Relaxed surfaces of Sr2MoO4 (I4/mmm)

Miller indices refer to the conventional cell with roughly a = 3.9 Å, c = 13.0 Å. A slab's termination, or an adsorbate's site, needn't be the most stable one. Unless it was free, the lattice is the bulk crystal's, which may come from another functional.

A (211) slab (6 Mo, 24 O and 12 Sr atoms, net moment 2 μB), relaxed in r2SCAN with the first 16 atoms held:
42
Lattice="6.9867 0 0 -3.6395 8.1962 0 0 0 25.5332" pbc="T T F"
Sr -0.584 5.101 10.907
O 6.469 0.293 11.163
Sr 2.896 3.681 11.42
O 5.12 2.773 11.747
Mo 0.048 1.991 12.029
O 1.722 6.089 12.029
O 1.964 1.209 12.311
Sr 4.187 0.301 12.638
O 0.614 3.689 12.895
Sr -2.959 7.077 13.151
O -0.735 6.168 13.478
O -0.494 1.288 13.761
Mo 1.18 5.386 13.761
O 3.095 4.605 14.043
Sr 5.319 3.696 14.37
O 1.746 7.084 14.626
O 1.17 3.119 6.858
Sr 3.962 5.052 8.242
Mo 1.06 3.522 8.516
O -0.879 4.048 8.635
O 3.004 7.548 8.654
O 3.018 2.874 9.014
Sr 5.195 1.746 9.314
O 1.584 5.172 9.29
Sr 1.742 0.284 9.837
O 0.627 2.508 10.125
Mo 2.218 6.876 10.222
O 0.375 7.706 10.167
O 4.155 5.968 10.574
Sr 1.787 2.228 14.739
O 4.035 1.471 15.247
Mo 5.982 0.543 15.552
O 0.731 4.715 15.603
O -2.774 7.903 15.638
Sr -0.52 6.991 15.996
O -0.407 2.273 16.363
Sr 3.054 5.727 16.49
O -1.762 4.626 16.818
O 1.603 8.058 17.132
Mo 0.305 3.829 17.291
Sr 4.336 2.423 17.555
O 2.085 3.621 17.787

A (305) slab (10 Mo, 40 O and 20 Sr atoms, net moment 1.6 μB), relaxed in r2SCAN with the first 29 atoms held:
70
Lattice="3.8912 0 0 -1.9456 21.6434 0 0 0 28.7217" pbc="T T F"
O 1.946 2.983 11.973
Mo 0 7.734 12.191
O 1.946 7.734 12.191
O 1.946 12.486 12.41
Sr 0 16.938 12.474
O 1.946 0.216 12.78
Sr 1.946 5.137 13.086
O 0 9.589 13.15
O 0 14.34 13.369
Mo 1.946 14.34 13.369
O 0 19.091 13.587
Sr 0 1.9 13.651
O 0 6.821 13.957
Sr 0 11.743 14.263
O 1.946 16.195 14.328
Mo 0 20.946 14.546
O 1.946 20.946 14.546
O 0 4.054 14.764
Sr 1.946 8.506 14.829
O 1.946 13.427 15.135
Sr 1.946 18.348 15.441
O 1.946 1.157 15.505
Mo 0 5.909 15.723
O 1.946 5.909 15.723
O 1.946 10.66 15.942
Sr 0 15.112 16.006
O 0 20.033 16.312
Sr 1.946 3.311 16.618
O 0 7.763 16.683
O 0 7.555 8.133
Sr 1.946 12.061 8.099
O 1.946 9.501 8.549
Mo 0 9.363 8.616
O 1.946 14.114 9.204
Sr 0 18.673 9.201
Sr 1.946 6.957 9.523
O 0 11.445 9.454
O 0 16.134 9.692
Mo 1.946 16.013 9.758
O 0 20.72 10.316
Sr 0 3.555 10.438
O 0 8.861 10.499
O 1.946 18.037 10.605
Sr 0 13.561 10.773
O 0 1.077 10.894
Mo 1.946 0.936 10.97
O 0 5.834 11.186
Sr 1.946 10.306 11.351
O 1.946 15.4 11.637
Sr 1.946 20.142 11.936
O 0 12.607 16.874
Mo 1.946 12.671 17.048
O 0 17.354 17.029
Sr 0 0.084 17.112
O 0 4.888 17.458
Sr 0 10.169 17.551
O 1.946 14.487 17.636
O 1.946 19.192 18.052
O 0 2.263 18.206
Mo 0 19.242 18.196
Sr 1.946 6.461 18.35
O 1.946 11.48 18.444
Sr 1.946 16.737 18.744
O 0 21.055 18.79
O 1.946 4.012 19.233
Mo 0 4.056 19.393
O 0 18.032 19.584
O 0 5.841 19.838
Sr 1.946 1.567 19.953
O 0 2.85 20.78

A (103) slab (8 Mo, 32 O and 16 Sr atoms), relaxed in r2SCAN:
56
Lattice="3.8912 0 0 0 17.5087 0 0 0 27.0435" pbc="T T F"
O 0 16.318 8.017
O 1.946 4.237 8.126
O 0 13.203 8.108
O 0 6.013 9.029
Mo 0 14.778 9.025
Mo 1.946 5.859 9.065
Sr 0 8.578 9.248
O 1.946 14.785 9.2
Sr 1.946 17.291 9.157
Sr 0 3.322 9.342
Sr 1.946 12.164 9.34
O 1.946 7.672 10.444
O 1.946 1.837 10.515
O 0 10.576 10.569
O 0 13.546 10.68
O 0 16.278 10.665
O 1.946 4.915 10.763
Sr 0 6.066 11.927
Sr 1.946 14.838 11.892
O 0 3.348 12.019
O 1.946 12.078 12.049
Mo 1.946 3.344 12.055
Mo 0 12.106 12.067
Sr 0 0.575 12.27
Sr 1.946 9.382 12.259
O 1.946 1.983 13.498
O 0 7.896 13.487
O 0 10.739 13.54
O 0 13.572 13.522
O 1.946 16.659 13.516
O 1.946 4.826 13.55
Sr 0 3.34 14.778
Sr 1.946 12.146 14.768
O 0 0.644 14.988
Mo 1.946 0.615 14.97
Mo 0 9.378 14.982
O 1.946 9.374 15.018
Sr 1.946 6.656 15.11
Sr 0 15.392 15.146
O 0 7.807 16.275
O 1.946 13.952 16.373
O 1.946 16.684 16.358
O 1.946 2.145 16.469
O 0 10.885 16.523
O 0 5.05 16.593
Sr 0 0.557 17.698
Sr 1.946 9.4 17.696
Sr 1.946 4.144 17.789
O 0 15.445 17.838
Sr 0 12.939 17.881
O 1.946 6.709 18.008
Mo 0 6.862 17.972
Mo 1.946 15.452 18.013
O 0 8.484 18.912
O 1.946 17.027 18.929
O 1.946 13.912 19.021

A (105) slab (6 Mo, 24 O and 12 Sr atoms, net moment 0.6 μB), relaxed in r2SCAN with the first 17 atoms held:
42
Lattice="3.8912 0 0 1.9456 11.8279 0 0 0 29.6818" pbc="T T F"
Sr 3.891 2.182 12.126
O 1.946 6.552 12.686
Sr 3.891 10.922 13.247
O 1.946 3.75 13.364
Mo 1.946 8.223 13.764
O 3.891 8.223 13.764
O 3.891 0.869 14.163
Sr 3.891 5.524 14.28
O 1.946 9.894 14.841
Sr 1.946 2.436 15.402
O 1.946 7.092 15.518
Mo 1.946 11.565 15.918
O 3.891 11.565 15.918
O 3.891 4.211 16.318
Sr 3.891 8.866 16.435
O 3.891 1.408 16.995
Sr 1.946 5.778 17.556
O 1.946 2.943 8.026
O 3.891 11.713 8.683
Sr 3.891 4.3 8.988
Mo 1.946 1.621 9.282
O 3.891 1.645 9.453
O 1.946 5.986 9.894
Sr 1.946 11.021 10.067
O 1.946 3.139 10.618
Sr 3.891 7.46 11.146
O 1.946 0.479 11.26
Mo 1.946 4.857 11.628
O 3.891 4.877 11.628
O 1.946 9.323 11.879
O 1.946 10.411 17.739
O 1.946 3.099 18.082
Mo 3.891 3.098 18.06
Sr 1.946 0.461 18.575
O 3.891 7.634 18.595
O 3.891 4.904 18.95
Sr 1.946 8.786 19.553
O 3.891 1.971 19.785
Mo 3.891 6.132 20.42
O 1.946 6.31 20.414
Sr 1.946 3.478 20.803
O 3.891 4.786 21.7

A (107) slab (8 Mo, 32 O and 16 Sr atoms, net moment 0.6 μB), relaxed in r2SCAN with the first 29 atoms held:
56
Lattice="3.8912 0 0 -1.9456 15.3208 0 0 0 30.8363" pbc="T T F"
O 1.946 11.653 12.092
Sr 1.946 0.736 12.151
O 1.946 5.362 12.69
O 0 9.847 12.923
Mo 1.946 9.847 12.923
O 1.946 14.331 13.157
Sr 0 3.636 13.695
O 1.946 8.041 13.755
Sr 0 12.446 13.815
O 1.946 1.751 14.353
O 0 6.235 14.587
Mo 1.946 6.235 14.587
O 1.946 10.72 14.82
Sr 0 0.025 15.358
O 1.946 4.429 15.418
Sr 0 8.834 15.478
O 0 13.46 16.016
O 0 2.624 16.25
Mo 1.946 2.624 16.25
O 1.946 7.108 16.483
Sr 1.946 11.734 17.022
O 1.946 0.818 17.081
Sr 0 5.222 17.141
O 0 9.848 17.68
Mo 0 14.333 17.913
O 1.946 14.333 17.913
O 1.946 3.497 18.146
Sr 1.946 8.123 18.685
O 0 12.527 18.745
O 0 0.567 7.983
Sr 0 14.391 8.762
O 0 3.504 9.083
Mo 0 1.693 9.413
O 1.946 12.592 9.408
O 1.946 1.65 9.586
Sr 0 10.895 10.398
O 1.946 15.316 10.518
Sr 1.946 3.975 10.562
O 1.946 8.95 11.056
O 0 13.45 11.274
Mo 1.946 13.467 11.281
O 0 2.545 11.537
Sr 0 7.39 12.089
Sr 0 1.498 18.813
O 0 6.136 19.445
Mo 0 10.721 19.567
O 1.946 10.713 19.59
O 0 15.174 19.782
Sr 1.946 4.856 20.216
O 0 8.801 20.196
Sr 1.946 13.339 20.429
O 1.946 7.185 21.435
O 0 11.617 21.438
Mo 0 7.366 21.47
Sr 1.946 9.945 22.188
O 0 8.525 22.922
